Relaxed crystal structures

CoAl3O6 (R3), relaxed in r2SCAN+U:
{"group": "R3", "cell": {"a": 4.763, "c": 25.994}, "sites": [["Al", "3a", 0, 0, 0.074], ["Co", "3a", 0, 0, 0.1718], ["Al", "3a", 0, 0, 0.3222], ["Co", "3a", 0, 0, 0.422], ["Al", "3a", 0, 0, 0.5719], ["Al", "3a", 0, 0, 0.6742], ["Al", "3a", 0, 0, 0.8246], ["Al", "3a", 0, 0, 0.925], ["O", "9b", 0.6985, 0.008, 0.1234], ["O", "9b", 0.3085, 0.0019, 0.3736], ["O", "9b", 0.6936, -0.001, 0.6243], ["O", "9b", 0.3057, 0.0041, 0.8742]]}
